Relaxed surfaces of WSi (P4/mmm)

Miller indices refer to the conventional cell with roughly a = 3.2 Å, c = 11.1 Å. A slab's termination, or an adsorbate's site, needn't be the most stable one. Unless it was free, the lattice is the bulk crystal's, which may come from another functional.

A (001) slab (4 Si and 4 W atoms), relaxed in r2SCAN with the first 3 atoms held:
8
Lattice="3.1958 0 0 0 3.1958 0 0 0 24.3809" pbc="T T F"
Si 0 0 11.331
W 1.598 1.598 12.571
W 0 0 14.171
Si 1.598 1.598 7.472
W 0 0 8.711
Si 1.598 1.598 10.002
W 1.598 1.598 15.738
Si 0 0 16.891

A (110) slab (20 Si and 20 W atoms), relaxed in r2SCAN:
40
Lattice="4.5196 0 0 0 10.998 0 0 0 23.7792" pbc="T T F"
Si 2.26 1.303 7.341
Si 0 2.741 7.262
Si 0 8.257 7.262
Si 2.26 9.695 7.341
W 0 5.499 7.381
W 0 0 7.46
W 2.26 4.003 7.508
W 2.26 6.995 7.508
W 2.26 0 9.646
Si 0 1.303 9.587
Si 2.26 2.621 9.628
W 0 3.911 9.634
W 2.26 5.499 9.623
W 0 7.087 9.634
Si 2.26 8.377 9.628
Si 0 9.695 9.587
W 0 0 11.89
Si 2.26 1.303 11.89
Si 0 2.64 11.89
W 2.26 3.887 11.89
W 0 5.499 11.89
W 2.26 7.111 11.89
Si 0 8.358 11.89
Si 2.26 9.695 11.89
W 2.26 0 14.133
W 0 3.911 14.146
W 0 7.087 14.146
Si 0 1.303 14.192
Si 2.26 2.621 14.151
W 2.26 5.499 14.156
Si 2.26 8.377 14.151
Si 0 9.695 14.192
W 0 0 16.32
W 2.26 4.003 16.271
W 2.26 6.995 16.271
Si 2.26 1.303 16.439
W 0 5.499 16.399
Si 2.26 9.695 16.439
Si 0 2.741 16.517
Si 0 8.257 16.517

A (102) slab (16 Si and 16 W atoms), relaxed in r2SCAN:
32
Lattice="3.1958 0 0 0 12.7204 0 0 0 25.7017" pbc="T T F"
Si 0 7.176 7.488
Si 1.598 11.391 8.063
W 1.598 5.265 8.225
W 0 3.136 8.777
W 0 9.501 8.759
W 1.598 1.026 9.274
Si 1.598 7.595 9.379
Si 0 11.845 9.983
Si 0 5.635 10.155
Si 1.598 9.854 10.706
W 1.598 3.711 10.894
W 0 1.51 11.44
W 0 7.9 11.477
W 1.598 12.078 12.064
Si 1.598 5.971 12.207
Si 0 10.198 12.777
Si 0 4.002 12.924
Si 1.598 8.229 13.495
W 1.598 2.122 13.638
W 0 6.3 14.224
W 0 12.69 14.261
W 1.598 10.489 14.808
Si 1.598 4.346 14.995
Si 0 8.565 15.546
Si 0 2.355 15.719
Si 1.598 6.605 16.323
W 1.598 0.454 16.428
W 0 4.699 16.943
W 0 11.064 16.925
W 1.598 8.936 17.477
Si 1.598 2.809 17.639
Si 0 7.024 18.213

A (104) slab (20 Si and 20 W atoms), relaxed in r2SCAN:
40
Lattice="3.1958 0 0 0 16.8632 0 0 0 23.4188" pbc="T T F"
W 1.598 1.479 7.477
Si 1.598 10.016 7.501
Si 1.598 13.995 7.548
Si 0 16.328 7.459
W 0 3.566 7.614
W 0 12.057 7.637
Si 0 7.772 7.661
W 1.598 5.745 7.803
W 1.598 15.755 9.429
Si 1.598 11.665 9.541
Si 0 13.735 9.545
W 0 1.174 9.605
Si 1.598 7.519 9.65
W 0 9.577 9.562
W 1.598 3.418 9.835
Si 0 5.443 9.758
Si 1.598 9.232 11.6
Si 0 11.319 11.59
W 1.598 13.344 11.556
W 0 7.173 11.709
W 0 15.604 11.709
Si 0 3.026 11.828
Si 1.598 5.114 11.819
W 1.598 1.002 11.863
W 1.598 10.927 13.584
Si 0 8.902 13.661
Si 1.598 6.826 13.769
W 0 13.172 13.814
Si 0 0.611 13.874
Si 1.598 2.68 13.878
W 0 4.769 13.857
W 1.598 15.454 13.99
W 1.598 8.6 15.616
W 0 2.288 15.782
Si 0 6.574 15.758
W 0 10.779 15.804
Si 1.598 0.351 15.871
Si 1.598 4.33 15.917
W 1.598 12.866 15.942
Si 0 14.881 15.96
